Relaxed structures: Fm-3m NaF(100) on Fm-3m K2PtCl6(100)

9 cells of NaF(100) on 2 of K2PtCl6(100), with [01-1] along [001]; the film is strained by +0.2% and +0.2% in the plane and +0.2% along its normal. The learned potential PET-MAD placed the film on the substrate, for up to three pairs of terminations. DFT then relaxed up to 6 Å on each side of the interface, with the rest of the substrate held and the rest of the film rigid, and the same atoms of each slab alone.

The interface (48 Cl, 72 F, 16 K, 72 Na and 8 Pt atoms), relaxed in r2SCAN+rVV10:
216
Lattice="6.8319 6.8319 0 -6.8319 6.8319 0 0 0 51.2" pbc="T T F"
Cl 3.388 3.41 6.743
Cl 3.388 10.242 6.743
K -3.474 6.827 7.204
K 3.358 6.827 7.204
Cl -1.757 1.769 9.107
Cl 1.751 5.043 9.147
Cl -1.768 5.064 9.109
Cl 5.064 5.064 9.109
Cl -1.757 8.601 9.107
Pt -3.415 10.243 9.096
Pt 3.417 10.243 9.096
Cl 1.751 11.875 9.147
Cl -5.067 8.595 9.156
Cl 1.765 8.595 9.156
Cl -3.391 3.414 11.421
Cl -3.391 10.245 11.421
K 0.003 3.412 11.527
K 0.003 10.244 11.527
K -3.413 6.827 11.605
K 3.419 6.827 11.605
Cl -0.006 6.83 11.652
Cl 6.826 6.83 11.652
Pt 0 0 13.984
Cl -1.645 1.645 13.984
Cl 1.645 1.645 13.984
Cl -5.187 5.187 13.984
Cl -1.645 5.187 13.984
Cl 1.645 5.187 13.984
Cl 5.187 5.187 13.984
Pt 0 6.832 13.984
Cl -1.645 8.477 13.984
Cl 1.645 8.477 13.984
Cl 0 0 16.311
Cl 0 6.832 16.311
K 0 3.416 16.399
K -3.416 6.832 16.399
K 3.416 6.832 16.399
K 0 10.248 16.399
Cl -3.416 3.416 16.488
Cl 3.416 3.416 16.488
Cl -1.771 1.771 18.815
Cl 1.771 1.771 18.815
Pt -3.416 3.416 18.815
Pt 3.416 3.416 18.815
Cl -5.061 5.061 18.815
Cl -1.771 5.061 18.815
Cl 1.771 5.061 18.815
Cl 5.061 5.061 18.815
Cl -1.771 8.602 18.815
Cl 1.771 8.602 18.815
Cl -3.416 3.441 21.14
Cl -3.416 10.217 21.14
K -0.009 3.421 21.201
K 3.415 6.831 21.237
K 0.004 10.252 21.199
K -3.421 6.845 21.349
Cl -6.671 6.864 21.355
Cl -0.175 6.862 21.357
Cl -1.648 1.649 23.549
Cl 1.614 5.168 23.505
Cl 1.638 8.484 23.545
Cl -1.619 11.997 23.506
Pt -0.001 6.836 23.677
Pt 6.825 6.836 23.675
Cl 1.642 1.648 23.811
Cl -5.163 5.216 23.771
Cl -1.675 5.215 23.779
Cl -1.652 8.477 23.818
K -0.07 3.421 25.668
K 0.068 10.254 25.665
Cl 0.287 6.794 25.983
Cl 6.543 6.792 25.982
F -1.087 4.102 28.215
F 1.08 10.934 28.216
Na -3.419 4.166 28.31
Na -3.419 8.712 28.338
F 1.118 1.961 28.38
F 3.412 4.163 28.441
F -3.419 6.43 28.423
Na 3.412 6.443 28.415
Na -5.691 6.459 28.364
Na -1.148 6.459 28.363
F 3.412 8.725 28.423
F -1.125 8.792 28.381
Na -1.16 1.808 28.463
Na 1.153 8.64 28.462
Na 1.183 4.206 28.565
F 1.153 6.416 28.621
F 5.672 6.416 28.621
Na -1.191 11.038 28.564
F -3.42 4.16 30.647
F -1.138 1.903 30.729
Na 1.141 1.873 30.705
Na -1.151 4.163 30.683
Na 3.412 4.163 30.742
F -5.69 6.428 30.693
Na -3.42 6.441 30.692
F -1.15 6.428 30.693
F -3.42 8.719 30.685
Na -1.148 8.705 30.705
F 1.131 8.734 30.729
Na 3.412 8.712 30.712
Na 1.143 10.995 30.682
F 1.123 4.15 30.774
Na 1.135 6.445 30.805
F 3.412 6.437 30.756
Na 5.689 6.445 30.805
F -1.131 10.982 30.773
Na -1.141 1.893 33.018
F 1.137 1.875 33.007
Na -3.42 4.162 32.993
F -1.15 4.165 32.999
Na 1.129 4.153 33.031
F 3.412 4.158 33.021
Na -5.69 6.435 33.01
F -3.42 6.436 32.995
Na -1.15 6.435 33.01
F 1.13 6.441 33.041
Na 3.412 6.439 33.031
F 5.695 6.441 33.041
Na -3.42 8.713 33.003
F -1.145 8.707 33.007
Na 1.133 8.726 33.018
F 3.412 8.72 33.006
Na -1.137 10.985 33.031
F 1.143 10.997 32.999
F -1.142 1.883 35.304
Na 1.135 1.883 35.304
F -3.42 4.16 35.304
Na -1.142 4.16 35.304
F 1.135 4.16 35.304
Na 3.412 4.16 35.304
F -5.697 6.438 35.304
Na -3.42 6.438 35.304
F -1.142 6.438 35.304
Na 1.135 6.438 35.304
F 3.412 6.438 35.304
Na 5.689 6.438 35.304
F -3.42 8.715 35.304
Na -1.142 8.715 35.304
F 1.135 8.715 35.304
Na 3.412 8.715 35.304
F -1.142 10.992 35.304
Na 1.135 10.992 35.304
Na -1.142 1.883 37.581
F 1.135 1.883 37.581
Na -3.42 4.16 37.581
F -1.142 4.16 37.581
Na 1.135 4.16 37.581
F 3.412 4.16 37.581
Na -5.697 6.438 37.581
F -3.42 6.438 37.581
Na -1.142 6.438 37.581
F 1.135 6.438 37.581
Na 3.412 6.438 37.581
F 5.689 6.438 37.581
Na -3.42 8.715 37.581
F -1.142 8.715 37.581
Na 1.135 8.715 37.581
F 3.412 8.715 37.581
Na -1.142 10.992 37.581
F 1.135 10.992 37.581
F -1.142 1.883 39.858
Na 1.135 1.883 39.858
F -3.42 4.16 39.858
Na -1.142 4.16 39.858
F 1.135 4.16 39.858
Na 3.412 4.16 39.858
F -5.697 6.438 39.858
Na -3.42 6.438 39.858
F -1.142 6.438 39.858
Na 1.135 6.438 39.858
F 3.412 6.438 39.858
Na 5.689 6.438 39.858
F -3.42 8.715 39.858
Na -1.142 8.715 39.858
F 1.135 8.715 39.858
Na 3.412 8.715 39.858
F -1.142 10.992 39.858
Na 1.135 10.992 39.858
F 1.141 1.887 42.145
F -1.136 4.164 42.145
F 3.418 4.164 42.145
F -3.413 6.441 42.145
F 1.141 6.442 42.145
F 5.696 6.442 42.145
F -1.136 8.719 42.145
F 3.418 8.719 42.145
F 1.141 10.996 42.145
Na -1.137 1.887 42.151
Na -3.414 4.164 42.151
Na 1.141 4.164 42.151
Na -5.691 6.441 42.151
Na -1.137 6.442 42.151
Na 3.418 6.442 42.151
Na -3.414 8.719 42.151
Na 1.141 8.719 42.151
Na -1.137 10.996 42.151
Na 1.135 1.882 44.425
Na -1.143 4.159 44.425
Na 3.412 4.159 44.425
Na -3.42 6.437 44.425
Na 1.135 6.437 44.425
Na 5.689 6.437 44.425
Na -1.143 8.714 44.425
Na 3.412 8.714 44.425
Na 1.135 10.991 44.425
F -1.142 1.883 44.459
F -3.419 4.16 44.459
F 1.136 4.16 44.459
F -5.696 6.437 44.459
F -1.142 6.437 44.459
F 3.413 6.437 44.459
F -3.419 8.714 44.459
F 1.135 8.714 44.459
F -1.142 10.992 44.459

The strained slab of Fm-3m NaF(100) alone (72 F and 72 Na atoms), relaxed in r2SCAN+rVV10:
144
Lattice="6.8319 6.8319 0 -6.8319 6.8319 0 0 0 30.24" pbc="T T F"
Na -1.145 1.882 7.129
F 1.133 1.882 7.113
Na -3.422 4.159 7.128
F -1.145 4.158 7.112
Na 1.132 4.159 7.129
F 3.41 4.159 7.112
Na -5.699 6.438 7.13
F -3.422 6.436 7.112
Na -1.145 6.435 7.129
F 1.131 6.436 7.114
Na 3.408 6.436 7.128
F 5.687 6.436 7.112
Na -3.422 8.714 7.129
F -1.145 8.714 7.113
Na 1.131 8.714 7.133
F 3.409 8.713 7.112
Na -1.144 10.993 7.127
F 1.132 10.992 7.113
F -1.144 1.882 9.411
Na 1.133 1.883 9.409
F -3.422 4.159 9.411
Na -1.145 4.157 9.408
F 1.133 4.159 9.411
Na 3.411 4.159 9.407
F -5.699 6.437 9.412
Na -3.422 6.436 9.408
F -1.145 6.436 9.412
Na 1.132 6.436 9.409
F 3.41 6.436 9.411
Na 5.687 6.436 9.408
F -3.421 8.714 9.411
Na -1.144 8.713 9.405
F 1.133 8.714 9.412
Na 3.41 8.713 9.406
F -1.144 10.991 9.41
Na 1.133 10.992 9.408
Na -1.144 1.884 11.701
F 1.134 1.883 11.7
Na -3.421 4.161 11.7
F -1.143 4.161 11.7
Na 1.134 4.162 11.7
F 3.411 4.16 11.699
Na -5.699 6.438 11.7
F -3.421 6.437 11.7
Na -1.144 6.438 11.7
F 1.134 6.438 11.7
Na 3.412 6.437 11.701
F 5.689 6.437 11.699
Na -3.42 8.713 11.7
F -1.143 8.715 11.699
Na 1.135 8.715 11.7
F 3.412 8.715 11.699
Na -1.143 10.991 11.699
F 1.134 10.992 11.7
F -1.142 1.884 13.988
Na 1.135 1.884 13.988
F -3.42 4.161 13.988
Na -1.142 4.161 13.988
F 1.135 4.161 13.988
Na 3.412 4.161 13.988
F -5.697 6.438 13.988
Na -3.419 6.438 13.988
F -1.142 6.438 13.988
Na 1.135 6.438 13.988
F 3.412 6.438 13.988
Na 5.69 6.438 13.988
F -3.42 8.716 13.988
Na -1.142 8.716 13.988
F 1.135 8.716 13.988
Na 3.412 8.716 13.988
F -1.142 10.993 13.988
Na 1.135 10.993 13.988
Na -1.142 1.884 16.265
F 1.135 1.884 16.265
Na -3.42 4.161 16.265
F -1.142 4.161 16.265
Na 1.135 4.161 16.265
F 3.412 4.161 16.265
Na -5.697 6.438 16.265
F -3.419 6.438 16.265
Na -1.142 6.438 16.265
F 1.135 6.438 16.265
Na 3.412 6.438 16.265
F 5.69 6.438 16.265
Na -3.42 8.716 16.265
F -1.142 8.716 16.265
Na 1.135 8.716 16.265
F 3.412 8.716 16.265
Na -1.142 10.993 16.265
F 1.135 10.993 16.265
F -1.142 1.884 18.542
Na 1.135 1.884 18.542
F -3.42 4.161 18.542
Na -1.142 4.161 18.542
F 1.135 4.161 18.542
Na 3.412 4.161 18.542
F -5.697 6.438 18.542
Na -3.419 6.438 18.542
F -1.142 6.438 18.542
Na 1.135 6.438 18.542
F 3.412 6.438 18.542
Na 5.69 6.438 18.542
F -3.42 8.716 18.542
Na -1.142 8.716 18.542
F 1.135 8.716 18.542
Na 3.412 8.716 18.542
F -1.142 10.993 18.542
Na 1.135 10.993 18.542
Na -1.137 1.887 20.834
F 1.141 1.887 20.829
Na -3.414 4.165 20.834
F -1.136 4.165 20.829
Na 1.141 4.165 20.834
F 3.419 4.165 20.829
Na -5.691 6.442 20.834
F -3.413 6.442 20.829
Na -1.137 6.442 20.834
F 1.141 6.442 20.829
Na 3.418 6.442 20.834
F 5.696 6.442 20.829
Na -3.414 8.719 20.834
F -1.136 8.719 20.829
Na 1.141 8.719 20.834
F 3.419 8.719 20.829
Na -1.137 10.997 20.834
F 1.141 10.997 20.829
F -1.142 1.883 23.143
Na 1.135 1.883 23.108
F -3.419 4.16 23.143
Na -1.142 4.16 23.108
F 1.136 4.16 23.143
Na 3.412 4.16 23.108
F -5.696 6.438 23.143
Na -3.42 6.437 23.108
F -1.142 6.438 23.143
Na 1.135 6.437 23.108
F 3.413 6.438 23.143
Na 5.689 6.437 23.108
F -3.419 8.715 23.143
Na -1.142 8.714 23.108
F 1.136 8.715 23.143
Na 3.412 8.714 23.108
F -1.142 10.992 23.143
Na 1.135 10.992 23.108
